Relaxed structures from a DFT study of an adlayer of atomic Ti on Si-terminated C54-TiSi2(111)

They can include metastable forms and reference structures, such as a clean host or a free molecule. Learned potentials proposed many of the starting structures, and made any amorphous part.

A slab (Si48Ti34, net moment 1.5 μB), relaxed in rev-vdW-DF2 with the first 30 atoms held:
82
Lattice="11.8869 0 0 -3.2621 11.4608 0 0 0 22.5" pbc="T T F"
Si 0.07 2.651 6
Si 6.014 2.651 6
Si 2.945 6.471 6
Si 8.889 6.471 6
Si -0.123 10.292 6
Si 5.82 10.292 6
Si 3.042 1.896 6.934
Si 8.986 1.896 6.934
Si -0.026 5.716 6.934
Si 5.917 5.716 6.934
Si 2.849 9.536 6.934
Si 8.792 9.536 6.934
Ti 5.072 0.384 7.256
Ti 11.016 0.384 7.256
Ti 2.004 4.204 7.256
Ti 7.947 4.204 7.256
Ti -1.065 8.024 7.256
Ti 4.879 8.024 7.256
Ti -0.968 3.448 8.19
Ti 4.975 3.448 8.19
Ti 1.907 7.269 8.19
Ti 7.85 7.269 8.19
Ti -1.162 11.089 8.19
Ti 4.782 11.089 8.19
Si 1.062 1.936 8.512
Si 7.005 1.936 8.512
Si 3.937 5.757 8.512
Si 9.88 5.757 8.512
Si 0.868 9.577 8.512
Si 6.812 9.577 8.512
Si 4.039 1.153 9.396
Si 0.982 4.95 9.445
Si 6.912 4.994 9.4
Si -2.088 8.777 9.432
Si 9.971 1.109 9.47
Si 3.89 8.749 9.45
Si 2.979 3.447 9.82
Si 8.943 3.379 9.805
Si -0.083 7.227 9.817
Si 2.816 11.034 9.796
Si 5.9 7.271 9.891
Si 8.732 11.079 9.857
Si -0.404 10.272 10.637
Si -0.155 2.617 10.689
Si 5.704 2.591 10.67
Si 8.643 6.436 10.691
Si 5.582 10.25 10.746
Si 2.699 6.419 10.783
Ti 2.039 1.237 10.91
Ti -1.043 5.033 10.928
Ti 4.903 5.044 10.934
Ti 1.869 8.824 10.89
Ti 7.93 1.208 10.98
Ti 7.829 8.882 10.986
Ti 7.573 4.085 11.831
Ti 4.755 0.314 11.859
Ti -1.363 7.902 11.995
Ti 10.676 0.247 12.072
Ti 1.692 4.03 12.061
Ti 4.587 7.869 12.1
Ti 10.32 3.143 12.777
Si 0.462 9.523 12.79
Ti 4.58 3.253 12.941
Ti 1.274 7.049 12.947
Ti 7.41 7.037 12.91
Ti 4.262 10.78 12.923
Ti -1.599 10.944 12.915
Si 0.519 1.776 13.073
Si 9.301 5.424 13.076
Si 3.384 5.583 13.09
Si 6.367 9.397 13.135
Si 6.432 1.614 13.357
Si 8.75 1.491 13.542
Si 2.807 1.667 13.478
Si -0.27 5.247 13.483
Si 5.681 5.437 13.516
Si 2.625 9.111 13.618
Si 8.705 9.105 13.604
Ti 7.565 3.831 14.299
Ti 1.267 11.408 14.347
Ti -1.778 7.131 14.721
Ti -0.879 9.022 14.775

A slab (Si48Ti36, net moment 2.8 μB), relaxed in rev-vdW-DF2 with the first 30 atoms held:
84
Lattice="11.8869 0 0 -3.2621 11.4608 0 0 0 22.5" pbc="T T F"
Si 0.07 2.651 6
Si 6.014 2.651 6
Si 2.945 6.471 6
Si 8.889 6.471 6
Si -0.123 10.292 6
Si 5.82 10.292 6
Si 3.042 1.896 6.934
Si 8.986 1.896 6.934
Si -0.026 5.716 6.934
Si 5.917 5.716 6.934
Si 2.849 9.536 6.934
Si 8.792 9.536 6.934
Ti 5.072 0.384 7.256
Ti 11.016 0.384 7.256
Ti 2.004 4.204 7.256
Ti 7.947 4.204 7.256
Ti -1.065 8.024 7.256
Ti 4.879 8.024 7.256
Ti -0.968 3.448 8.19
Ti 4.975 3.448 8.19
Ti 1.907 7.269 8.19
Ti 7.85 7.269 8.19
Ti -1.162 11.089 8.19
Ti 4.782 11.089 8.19
Si 1.062 1.936 8.512
Si 7.005 1.936 8.512
Si 3.937 5.757 8.512
Si 9.88 5.757 8.512
Si 0.868 9.577 8.512
Si 6.812 9.577 8.512
Si 9.982 1.136 9.418
Si 0.956 4.983 9.435
Si 6.916 4.958 9.421
Si 3.848 8.781 9.406
Si 4.027 1.137 9.472
Si -2.095 8.763 9.482
Si 2.958 3.399 9.734
Si 8.921 3.425 9.75
Si 5.825 7.225 9.711
Si 2.779 11.059 9.715
Si -0.073 7.278 9.847
Si 8.646 11.021 9.782
Si -0.229 2.655 10.643
Si 5.571 10.299 10.638
Si 5.785 2.617 10.749
Si 2.716 6.459 10.672
Si 8.656 6.46 10.666
Si -0.345 10.237 10.769
Ti 1.863 1.126 10.87
Ti 7.977 1.202 10.911
Ti 4.915 5.024 10.923
Ti 7.668 8.786 10.895
Ti -1.075 5.04 10.964
Ti 1.881 8.865 10.959
Ti 4.979 0.257 11.884
Ti 1.833 4.136 11.857
Ti 7.756 4.081 11.912
Ti 4.721 7.934 11.888
Ti 10.907 0.261 12.11
Ti -1.191 7.852 12.141
Si 3.079 1.845 12.887
Ti 10.851 3.216 13.012
Ti 1.787 7.08 13.039
Ti 7.804 7.092 13.028
Ti 4.706 10.817 12.958
Si 8.867 9.426 13.109
Si 6.76 1.632 13.247
Si 3.686 5.506 13.196
Ti -1.154 11.018 13.204
Ti 4.924 3.282 13.301
Si 0.598 9.344 13.314
Si 9.58 5.411 13.441
Si 0.018 5.46 13.406
Si 6.017 5.503 13.423
Si 9.056 1.63 13.46
Si 2.914 9.274 13.519
Si 6.572 9.269 13.451
Si 0.829 1.672 13.636
Ti 4.697 0.364 14.38
Ti 7.735 3.815 14.414
Ti 2.05 3.959 14.415
Ti 4.773 7.614 14.393
Ti 2.952 1.858 15.387
Ti 4.613 4.643 15.475

A slab (Si48Ti36, net moment 1.5 μB), relaxed in rev-vdW-DF2 with the first 30 atoms held:
84
Lattice="11.8869 0 0 -3.2621 11.4608 0 0 0 22.5" pbc="T T F"
Si 0.07 2.651 6
Si 6.014 2.651 6
Si 2.945 6.471 6
Si 8.889 6.471 6
Si -0.123 10.292 6
Si 5.82 10.292 6
Si 3.042 1.896 6.934
Si 8.986 1.896 6.934
Si -0.026 5.716 6.934
Si 5.917 5.716 6.934
Si 2.849 9.536 6.934
Si 8.792 9.536 6.934
Ti 5.072 0.384 7.256
Ti 11.016 0.384 7.256
Ti 2.004 4.204 7.256
Ti 7.947 4.204 7.256
Ti -1.065 8.024 7.256
Ti 4.879 8.024 7.256
Ti -0.968 3.448 8.19
Ti 4.975 3.448 8.19
Ti 1.907 7.269 8.19
Ti 7.85 7.269 8.19
Ti -1.162 11.089 8.19
Ti 4.782 11.089 8.19
Si 1.062 1.936 8.512
Si 7.005 1.936 8.512
Si 3.937 5.757 8.512
Si 9.88 5.757 8.512
Si 0.868 9.577 8.512
Si 6.812 9.577 8.512
Si 4.043 1.139 9.423
Si 9.917 1.212 9.364
Si 6.901 4.944 9.45
Si 3.858 8.742 9.412
Si 1.005 4.958 9.451
Si -2.158 8.824 9.528
Si 2.809 11.035 9.685
Si 8.911 3.474 9.844
Si -0.08 7.249 9.787
Si 5.902 7.227 9.836
Si 8.678 11.097 9.766
Si 3.017 3.42 9.873
Si -0.184 2.664 10.606
Si -0.199 10.291 10.601
Si 5.503 10.268 10.615
Si 5.774 2.615 10.687
Si 2.705 6.404 10.747
Si 8.595 6.415 10.737
Ti 2.026 1.23 10.943
Ti -1.03 5.05 10.937
Ti 1.881 8.863 10.946
Ti 7.919 1.205 10.952
Ti 4.909 4.997 10.999
Ti 7.663 8.895 11.175
Ti 5.007 0.203 11.831
Ti 10.609 0.491 11.759
Ti -1.369 7.855 11.904
Ti 4.63 7.903 11.945
Ti 1.693 4.06 12.003
Ti 7.706 3.986 12.123
Ti -2.132 10.556 12.26
Ti 4.432 2.92 12.861
Ti 10.755 3.09 12.948
Ti 4.649 10.743 12.986
Ti 7.472 6.791 13.057
Ti 1.571 7.057 13.062
Si 0.392 9.421 13.056
Si 2.977 0.749 13.315
Si 0.753 1.482 13.348
Si 6.59 1.595 13.325
Si 3.419 5.317 13.319
Si 9.542 5.411 13.254
Si 8.899 1.581 13.509
Si -0.044 5.293 13.508
Si 2.795 9.177 13.498
Si 5.727 5.154 13.554
Si 6.367 9.003 13.684
Si 8.74 8.883 13.912
Ti 7.568 11.286 14.124
Ti 4.495 7.391 14.431
Ti -0.978 7.55 14.467
Ti 1.711 11.271 14.526
Ti -1.155 10.37 14.869
Ti 1.09 8.844 15.432

A slab (Si48Ti36, net moment 0.6 μB), relaxed in rev-vdW-DF2 with the first 30 atoms held:
84
Lattice="11.8869 0 0 -3.2621 11.4608 0 0 0 22.5" pbc="T T F"
Si 0.07 2.651 6
Si 6.014 2.651 6
Si 2.945 6.471 6
Si 8.889 6.471 6
Si -0.123 10.292 6
Si 5.82 10.292 6
Si 3.042 1.896 6.934
Si 8.986 1.896 6.934
Si -0.026 5.716 6.934
Si 5.917 5.716 6.934
Si 2.849 9.536 6.934
Si 8.792 9.536 6.934
Ti 5.072 0.384 7.256
Ti 11.016 0.384 7.256
Ti 2.004 4.204 7.256
Ti 7.947 4.204 7.256
Ti -1.065 8.024 7.256
Ti 4.879 8.024 7.256
Ti -0.968 3.448 8.19
Ti 4.975 3.448 8.19
Ti 1.907 7.269 8.19
Ti 7.85 7.269 8.19
Ti -1.162 11.089 8.19
Ti 4.782 11.089 8.19
Si 1.062 1.936 8.512
Si 7.005 1.936 8.512
Si 3.937 5.757 8.512
Si 9.88 5.757 8.512
Si 0.868 9.577 8.512
Si 6.812 9.577 8.512
Si 4.046 1.148 9.446
Si 9.97 1.108 9.441
Si 0.969 4.966 9.437
Si -2.124 8.761 9.443
Si 6.939 4.958 9.461
Si 3.847 8.794 9.479
Si 2.89 3.397 9.746
Si 8.89 3.362 9.655
Si 5.809 7.206 9.686
Si 2.785 11.045 9.737
Si 8.726 11.043 9.744
Si -0.172 7.224 9.781
Si -0.163 2.639 10.625
Si -0.407 10.316 10.614
Si 5.833 2.633 10.671
Si 2.683 6.477 10.701
Ti 4.757 4.916 10.799
Ti -1.123 4.95 10.835
Si 8.683 6.468 10.835
Si 5.593 10.289 10.845
Ti 1.983 1.21 10.918
Ti 1.667 8.8 10.882
Ti 7.738 8.812 10.941
Ti 7.968 1.197 10.998
Ti 10.907 0.296 11.906
Ti 5.004 0.358 11.873
Ti 8.017 4.011 11.87
Ti 4.911 7.912 11.896
Ti 2.008 4.109 12.108
Ti -1.132 7.956 12.107
Si 6.231 5.718 12.573
Si 3.006 9.597 12.795
Ti -0.848 3.343 12.997
Si 0.174 5.694 13.01
Ti -0.989 10.978 13.008
Ti 5.135 3.467 13.105
Ti 2.086 7.239 13.136
Si 3.275 1.827 13.228
Si 9.761 5.579 13.282
Si 6.645 9.439 13.317
Si 8.967 9.502 13.31
Si 0.956 1.698 13.43
Si 9.203 1.793 13.427
Si 3.921 5.633 13.378
Ti 7.885 7.209 13.416
Si 6.862 1.772 13.467
Ti 4.769 11.028 13.519
Si 0.753 9.305 13.633
Ti 7.645 4.34 14.34
Ti 5.092 0.099 14.401
Ti 11.03 0.176 14.391
Ti 4.617 8.149 14.448
Ti 5.866 5.79 15.123
Ti 2.853 9.527 15.348

A slab (Si48Ti42), relaxed in rev-vdW-DF2 with the first 30 atoms held:
90
Lattice="11.8869 0 0 -3.2621 11.4608 0 0 0 22.5" pbc="T T F"
Si 0.07 2.651 6
Si 6.014 2.651 6
Si 2.945 6.471 6
Si 8.889 6.471 6
Si -0.123 10.292 6
Si 5.82 10.292 6
Si 3.042 1.896 6.934
Si 8.986 1.896 6.934
Si -0.026 5.716 6.934
Si 5.917 5.716 6.934
Si 2.849 9.536 6.934
Si 8.792 9.536 6.934
Ti 5.072 0.384 7.256
Ti 11.016 0.384 7.256
Ti 2.004 4.204 7.256
Ti 7.947 4.204 7.256
Ti -1.065 8.024 7.256
Ti 4.879 8.024 7.256
Ti -0.968 3.448 8.19
Ti 4.975 3.448 8.19
Ti 1.907 7.269 8.19
Ti 7.85 7.269 8.19
Ti -1.162 11.089 8.19
Ti 4.782 11.089 8.19
Si 1.062 1.936 8.512
Si 7.005 1.936 8.512
Si 3.937 5.757 8.512
Si 9.88 5.757 8.512
Si 0.868 9.577 8.512
Si 6.812 9.577 8.512
Si 4.026 1.189 9.422
Si 6.9 5.009 9.422
Si -2.111 8.83 9.422
Si 10 1.133 9.476
Si 0.988 4.954 9.476
Si 3.863 8.774 9.476
Si 8.835 3.348 9.661
Si -0.177 7.168 9.661
Si 2.698 10.989 9.661
Si 2.95 3.435 9.763
Si 5.825 7.255 9.763
Si 8.7 11.075 9.763
Si 5.865 2.738 10.595
Si 8.74 6.558 10.595
Si -0.272 10.378 10.595
Ti 7.842 1.077 10.787
Ti -1.17 4.897 10.787
Ti 1.705 8.717 10.787
Si -0.099 2.602 10.853
Si 2.776 6.423 10.853
Si 5.651 10.243 10.853
Ti 2.033 1.209 11.061
Ti 4.908 5.029 11.061
Ti 7.783 8.849 11.061
Ti 5.117 0.453 11.859
Ti 7.992 4.273 11.859
Ti -1.02 8.093 11.858
Ti 10.87 0.255 12.02
Ti 1.858 4.075 12.02
Ti 4.733 7.895 12.021
Si 4.104 2.742 12.417
Si 6.979 6.562 12.417
Si -2.033 10.382 12.417
Si 9.296 2.166 12.529
Si 0.284 5.986 12.529
Si 3.159 9.807 12.529
Si 6.783 2.226 12.794
Si 9.658 6.046 12.794
Si 0.646 9.866 12.794
Ti 7.884 0.1 13.543
Ti 10.759 3.92 13.543
Ti 1.747 7.74 13.543
Ti 2.948 0.738 13.716
Ti 5.823 4.558 13.716
Ti 8.698 8.378 13.715
Si 0.903 2.433 14.311
Si 3.778 6.253 14.31
Si 6.653 10.074 14.311
Ti 3.253 3.646 14.633
Ti 6.129 7.466 14.634
Ti -2.884 11.287 14.633
Ti 10.321 1.264 14.705
Ti 5.263 1.898 14.707
Ti 8.175 3.043 14.706
Ti 1.309 5.084 14.705
Ti 8.139 5.718 14.707
Ti -0.837 6.864 14.705
Ti 4.184 8.905 14.705
Ti -0.874 9.538 14.707
Ti 2.038 10.684 14.706

A slab (Si48Ti42), relaxed in rev-vdW-DF2 with the first 30 atoms held:
90
Lattice="11.8869 0 0 -3.2621 11.4608 0 0 0 22.5" pbc="T T F"
Si 0.07 2.651 6
Si 6.014 2.651 6
Si 2.945 6.471 6
Si 8.889 6.471 6
Si -0.123 10.292 6
Si 5.82 10.292 6
Si 3.042 1.896 6.934
Si 8.986 1.896 6.934
Si -0.026 5.716 6.934
Si 5.917 5.716 6.934
Si 2.849 9.536 6.934
Si 8.792 9.536 6.934
Ti 5.072 0.384 7.256
Ti 11.016 0.384 7.256
Ti 2.004 4.204 7.256
Ti 7.947 4.204 7.256
Ti -1.065 8.024 7.256
Ti 4.879 8.024 7.256
Ti -0.968 3.448 8.19
Ti 4.975 3.448 8.19
Ti 1.907 7.269 8.19
Ti 7.85 7.269 8.19
Ti -1.162 11.089 8.19
Ti 4.782 11.089 8.19
Si 1.062 1.936 8.512
Si 7.005 1.936 8.512
Si 3.937 5.757 8.512
Si 9.88 5.757 8.512
Si 0.868 9.577 8.512
Si 6.812 9.577 8.512
Si 4.021 1.171 9.431
Si 9.964 1.17 9.43
Si 0.952 4.991 9.431
Si 6.896 4.991 9.43
Si -2.116 8.811 9.43
Si 3.828 8.811 9.431
Si 2.948 3.417 9.72
Si 8.892 3.418 9.72
Si -0.12 7.238 9.72
Si 5.824 7.238 9.72
Si 2.755 11.058 9.72
Si 8.699 11.059 9.72
Si -0.095 2.706 10.741
Si 5.848 2.707 10.741
Si 2.779 6.526 10.74
Si 8.723 6.525 10.739
Si -0.288 10.347 10.742
Si 5.655 10.347 10.741
Ti 1.965 1.208 11.006
Ti 7.908 1.208 11.006
Ti -1.104 5.028 11.006
Ti 4.839 5.028 11.006
Ti 1.772 8.848 11.007
Ti 7.715 8.848 11.007
Ti 4.934 0.378 11.854
Ti 10.877 0.378 11.854
Ti 1.865 4.199 11.854
Ti 7.809 4.198 11.854
Ti -1.204 8.018 11.854
Ti 4.739 8.018 11.854
Si 3.95 2.69 12.351
Si 9.893 2.689 12.351
Si 0.882 6.511 12.353
Si 6.826 6.511 12.353
Si -2.188 10.329 12.353
Si 3.756 10.33 12.352
Si 0.668 2.085 13.186
Si 6.611 2.084 13.186
Si 3.543 5.906 13.185
Si 9.486 5.907 13.184
Si 0.476 9.724 13.185
Si 6.418 9.724 13.185
Ti 2.765 0.624 13.648
Ti 8.708 0.624 13.649
Ti -0.304 4.445 13.648
Ti 5.641 4.445 13.648
Ti 2.573 8.265 13.653
Ti 8.516 8.265 13.655
Ti 2.587 3.541 14.318
Ti 8.531 3.54 14.317
Ti -0.482 7.362 14.32
Ti 5.463 7.361 14.32
Ti 2.393 11.182 14.319
Ti 8.336 11.182 14.318
Ti 4.761 2.139 14.838
Ti 10.704 2.139 14.838
Ti 1.694 5.957 14.838
Ti 7.638 5.957 14.837
Ti -1.372 9.781 14.838
Ti 4.571 9.78 14.837

A slab (Si48Ti42, net moment 0.2 μB), relaxed in rev-vdW-DF2 with the first 30 atoms held:
90
Lattice="11.8869 0 0 -3.2621 11.4608 0 0 0 22.5" pbc="T T F"
Si 0.07 2.651 6
Si 6.014 2.651 6
Si 2.945 6.471 6
Si 8.889 6.471 6
Si -0.123 10.292 6
Si 5.82 10.292 6
Si 3.042 1.896 6.934
Si 8.986 1.896 6.934
Si -0.026 5.716 6.934
Si 5.917 5.716 6.934
Si 2.849 9.536 6.934
Si 8.792 9.536 6.934
Ti 5.072 0.384 7.256
Ti 11.016 0.384 7.256
Ti 2.004 4.204 7.256
Ti 7.947 4.204 7.256
Ti -1.065 8.024 7.256
Ti 4.879 8.024 7.256
Ti -0.968 3.448 8.19
Ti 4.975 3.448 8.19
Ti 1.907 7.269 8.19
Ti 7.85 7.269 8.19
Ti -1.162 11.089 8.19
Ti 4.782 11.089 8.19
Si 1.062 1.936 8.512
Si 7.005 1.936 8.512
Si 3.937 5.757 8.512
Si 9.88 5.757 8.512
Si 0.868 9.577 8.512
Si 6.812 9.577 8.512
Si 4.023 1.173 9.427
Si 9.965 1.175 9.428
Si 0.945 4.995 9.435
Si 6.901 4.996 9.431
Si -2.113 8.81 9.428
Si 3.82 8.814 9.427
Si 2.936 3.413 9.72
Si 8.897 3.416 9.725
Si -0.112 7.245 9.73
Si 5.822 7.243 9.711
Si 2.753 11.061 9.722
Si 8.705 11.05 9.705
Si -0.098 2.689 10.717
Si 5.857 2.722 10.729
Si 2.764 6.518 10.718
Si 8.744 6.521 10.72
Si -0.274 10.34 10.739
Si 5.649 10.335 10.742
Ti 1.968 1.204 11.004
Ti 7.91 1.209 11.011
Ti -1.102 5.018 11.05
Ti 4.824 5.038 10.969
Ti 1.788 8.847 11.028
Ti 7.719 8.841 11.01
Ti 10.889 0.37 11.815
Ti 4.718 8.015 11.849
Ti 4.934 0.388 11.856
Ti 1.846 4.202 11.866
Ti 7.839 4.198 11.878
Ti -1.206 8.025 11.868
Si 3.944 2.707 12.341
Si 6.866 6.542 12.315
Si -2.188 10.339 12.332
Si 0.914 6.55 12.369
Si 3.741 10.327 12.36
Si 9.961 2.672 12.466
Si 0.629 2.139 13.198
Si 6.582 2.079 13.153
Si 3.519 5.939 13.226
Si 0.496 9.742 13.202
Si 6.438 9.774 13.204
Si 9.458 5.926 13.268
Ti 5.627 4.49 13.514
Ti 8.664 0.647 13.577
Ti 2.765 0.665 13.616
Ti -0.311 4.516 13.64
Ti 8.528 8.329 13.674
Ti 2.6 8.288 13.784
Ti 8.406 11.329 14.25
Ti -0.486 7.41 14.312
Ti 5.447 7.384 14.271
Ti 2.397 11.212 14.338
Ti 2.592 3.582 14.367
Ti 8.327 3.567 14.382
Ti -1.392 9.86 14.826
Ti 4.577 9.87 14.842
Ti 4.757 2.252 14.853
Ti 1.619 5.948 14.888
Ti 7.524 5.92 14.853
Ti 4.391 5.25 15.62

A slab (Si48Ti42, net moment 1.5 μB), relaxed in rev-vdW-DF2 with the first 30 atoms held:
90
Lattice="11.8869 0 0 -3.2621 11.4608 0 0 0 22.5" pbc="T T F"
Si 0.07 2.651 6
Si 6.014 2.651 6
Si 2.945 6.471 6
Si 8.889 6.471 6
Si -0.123 10.292 6
Si 5.82 10.292 6
Si 3.042 1.896 6.934
Si 8.986 1.896 6.934
Si -0.026 5.716 6.934
Si 5.917 5.716 6.934
Si 2.849 9.536 6.934
Si 8.792 9.536 6.934
Ti 5.072 0.384 7.256
Ti 11.016 0.384 7.256
Ti 2.004 4.204 7.256
Ti 7.947 4.204 7.256
Ti -1.065 8.024 7.256
Ti 4.879 8.024 7.256
Ti -0.968 3.448 8.19
Ti 4.975 3.448 8.19
Ti 1.907 7.269 8.19
Ti 7.85 7.269 8.19
Ti -1.162 11.089 8.19
Ti 4.782 11.089 8.19
Si 1.062 1.936 8.512
Si 7.005 1.936 8.512
Si 3.937 5.757 8.512
Si 9.88 5.757 8.512
Si 0.868 9.577 8.512
Si 6.812 9.577 8.512
Si 4.029 1.17 9.436
Si 9.956 1.174 9.434
Si 0.948 4.992 9.429
Si 6.899 4.988 9.425
Si -2.115 8.815 9.425
Si 3.824 8.818 9.429
Si 2.942 3.408 9.717
Si 8.889 3.416 9.718
Si -0.113 7.245 9.726
Si 5.825 7.234 9.698
Si 2.768 11.064 9.742
Si 8.694 11.059 9.719
Si -0.096 2.709 10.731
Si 2.771 6.517 10.715
Si 8.728 6.525 10.719
Si -0.271 10.345 10.725
Si 5.644 10.323 10.711
Si 5.86 2.702 10.762
Ti 1.969 1.206 11
Ti -1.111 5.035 11.007
Ti 4.827 5.023 10.967
Ti 1.791 8.846 11.035
Ti 7.715 8.846 11.002
Ti 7.921 1.197 11.068
Ti 4.734 8.011 11.812
Ti 4.944 0.38 11.889
Ti 10.865 0.375 11.862
Ti 1.867 4.211 11.852
Ti 7.817 4.211 11.851
Ti -1.214 8.017 11.855
Si 0.906 6.54 12.345
Si 6.829 6.535 12.316
Si -2.169 10.346 12.341
Si 3.932 2.697 12.355
Si 9.889 2.697 12.358
Si 3.858 10.321 12.512
Si 0.673 2.123 13.152
Si 9.446 5.944 13.224
Si 3.551 5.95 13.207
Si 0.473 9.722 13.164
Si 6.39 9.78 13.188
Si 6.619 2.027 13.261
Ti 5.647 4.471 13.531
Ti -0.344 4.473 13.591
Ti 8.492 8.323 13.628
Ti 2.766 0.647 13.657
Ti 8.771 0.672 13.747
Ti 2.577 8.295 13.693
Ti 8.505 3.559 14.318
Ti -0.475 7.391 14.299
Ti 5.434 7.468 14.258
Ti 8.38 11.225 14.32
Ti 2.581 3.612 14.37
Ti 2.213 11.204 14.379
Ti 10.738 2.2 14.826
Ti 7.515 5.987 14.836
Ti -1.37 9.803 14.827
Ti 4.735 2.244 14.876
Ti 1.633 5.982 14.864
Ti 4.394 5.319 15.595

A slab (Si48Ti48, net moment 4.7 μB), relaxed in rev-vdW-DF2 with the first 30 atoms held:
96
Lattice="11.8869 0 0 -3.2621 11.4608 0 0 0 22.5" pbc="T T F"
Si 0.07 2.651 6
Si 6.014 2.651 6
Si 2.945 6.471 6
Si 8.889 6.471 6
Si -0.123 10.292 6
Si 5.82 10.292 6
Si 3.042 1.896 6.934
Si 8.986 1.896 6.934
Si -0.026 5.716 6.934
Si 5.917 5.716 6.934
Si 2.849 9.536 6.934
Si 8.792 9.536 6.934
Ti 5.072 0.384 7.256
Ti 11.016 0.384 7.256
Ti 2.004 4.204 7.256
Ti 7.947 4.204 7.256
Ti -1.065 8.024 7.256
Ti 4.879 8.024 7.256
Ti -0.968 3.448 8.19
Ti 4.975 3.448 8.19
Ti 1.907 7.269 8.19
Ti 7.85 7.269 8.19
Ti -1.162 11.089 8.19
Ti 4.782 11.089 8.19
Si 1.062 1.936 8.512
Si 7.005 1.936 8.512
Si 3.937 5.757 8.512
Si 9.88 5.757 8.512
Si 0.868 9.577 8.512
Si 6.812 9.577 8.512
Si 4.022 1.173 9.432
Si 9.966 1.173 9.432
Si 0.954 4.993 9.432
Si 6.897 4.993 9.432
Si -2.114 8.813 9.432
Si 3.829 8.813 9.432
Si 2.955 3.418 9.717
Si 8.899 3.418 9.718
Si -0.113 7.239 9.718
Si 5.83 7.239 9.717
Si 2.762 11.059 9.718
Si 8.705 11.059 9.717
Si -0.076 2.702 10.728
Si 5.868 2.702 10.727
Si 2.799 6.522 10.727
Si 8.743 6.523 10.727
Si -0.269 10.343 10.727
Si 5.673 10.343 10.727
Ti 1.97 1.209 11.011
Ti 7.914 1.209 11.011
Ti -1.099 5.029 11.011
Ti 4.845 5.029 11.011
Ti 1.777 8.849 11.011
Ti 7.719 8.849 11.011
Ti 4.936 0.365 11.857
Ti 10.878 0.364 11.856
Ti 1.867 4.185 11.856
Ti 7.811 4.185 11.857
Ti -1.201 8.005 11.857
Ti 4.742 8.005 11.856
Si 4.009 2.712 12.352
Si 9.951 2.71 12.35
Si 0.94 6.531 12.351
Si 6.884 6.532 12.351
Si -2.128 10.353 12.351
Si 3.815 10.351 12.351
Si 0.664 2.085 13.289
Si 6.608 2.087 13.29
Si 3.539 5.906 13.289
Si 9.482 5.907 13.29
Si 0.471 9.726 13.29
Si 6.413 9.727 13.289
Ti 2.792 0.668 13.622
Ti 8.734 0.668 13.623
Ti -0.279 4.488 13.621
Ti 5.667 4.489 13.623
Ti 2.598 8.308 13.623
Ti 8.541 8.309 13.621
Ti 2.591 3.579 14.328
Ti 8.537 3.58 14.326
Ti -0.477 7.4 14.327
Ti 5.468 7.4 14.327
Ti 2.399 11.22 14.327
Ti 8.341 11.22 14.327
Ti 4.641 2.204 14.96
Ti 10.585 2.204 14.961
Ti 1.571 6.024 14.96
Ti 7.518 6.025 14.961
Ti -1.496 9.845 14.96
Ti 4.447 9.845 14.961
Ti 1.46 1.407 15.702
Ti 7.405 1.408 15.703
Ti 4.333 5.23 15.702
Ti 10.281 5.226 15.702
Ti 1.267 9.048 15.703
Ti 7.21 9.048 15.702

A slab (Si48Ti48, net moment 2.5 μB), relaxed in rev-vdW-DF2 with the first 30 atoms held:
96
Lattice="11.8869 0 0 -3.2621 11.4608 0 0 0 22.5" pbc="T T F"
Si 0.07 2.651 6
Si 6.014 2.651 6
Si 2.945 6.471 6
Si 8.889 6.471 6
Si -0.123 10.292 6
Si 5.82 10.292 6
Si 3.042 1.896 6.934
Si 8.986 1.896 6.934
Si -0.026 5.716 6.934
Si 5.917 5.716 6.934
Si 2.849 9.536 6.934
Si 8.792 9.536 6.934
Ti 5.072 0.384 7.256
Ti 11.016 0.384 7.256
Ti 2.004 4.204 7.256
Ti 7.947 4.204 7.256
Ti -1.065 8.024 7.256
Ti 4.879 8.024 7.256
Ti -0.968 3.448 8.19
Ti 4.975 3.448 8.19
Ti 1.907 7.269 8.19
Ti 7.85 7.269 8.19
Ti -1.162 11.089 8.19
Ti 4.782 11.089 8.19
Si 1.062 1.936 8.512
Si 7.005 1.936 8.512
Si 3.937 5.757 8.512
Si 9.88 5.757 8.512
Si 0.868 9.577 8.512
Si 6.812 9.577 8.512
Si 4.018 1.173 9.43
Si 9.968 1.173 9.432
Si 0.961 4.993 9.434
Si 6.894 4.988 9.429
Si -2.118 8.812 9.432
Si 3.829 8.814 9.435
Si 2.953 3.421 9.729
Si 8.895 3.416 9.709
Si -0.112 7.238 9.717
Si 5.829 7.235 9.714
Si 2.76 11.064 9.718
Si 8.705 11.06 9.719
Si -0.065 2.716 10.732
Si 5.849 2.692 10.747
Si 2.801 6.538 10.74
Si 8.736 6.514 10.717
Si -0.283 10.33 10.728
Si 5.678 10.349 10.722
Ti 1.972 1.202 11.026
Ti 7.918 1.214 11.016
Ti -1.099 5.037 11.001
Ti 4.843 5.029 11.008
Ti 7.711 8.839 11.01
Ti 1.77 8.86 11.002
Ti 7.806 4.173 11.845
Ti 4.749 8.015 11.839
Ti 4.906 0.364 11.852
Ti 10.895 0.374 11.861
Ti 1.888 4.198 11.878
Ti -1.212 7.994 11.854
Si 9.951 2.719 12.344
Si 6.884 6.509 12.332
Si -2.152 10.32 12.347
Si 3.817 10.377 12.343
Si 3.965 2.689 12.376
Si 0.96 6.554 12.375
Si 0.647 2.121 13.233
Si 6.618 2.056 13.269
Si 3.555 5.941 13.333
Si 9.463 5.893 13.265
Si 0.442 9.727 13.288
Si 6.418 9.741 13.275
Ti -0.287 4.524 13.581
Ti 5.656 4.469 13.598
Ti 2.602 8.333 13.604
Ti 8.509 8.289 13.644
Ti 2.734 0.648 13.664
Ti 8.783 0.683 13.665
Ti 8.53 3.572 14.325
Ti -0.534 7.408 14.325
Ti 5.511 7.386 14.331
Ti 2.349 11.236 14.31
Ti 8.361 11.193 14.312
Ti 2.612 3.575 14.377
Ti 4.685 2.178 14.946
Ti 10.655 2.264 14.934
Ti -1.523 9.785 14.934
Ti 4.42 9.865 14.935
Ti 7.542 5.984 14.954
Ti 1.599 6.066 15.015
Ti 7.394 1.397 15.705
Ti 4.379 5.233 15.702
Ti 10.286 5.208 15.681
Ti 1.284 8.983 15.733
Ti 7.104 9.114 15.707
Ti 3.637 7.671 16.185
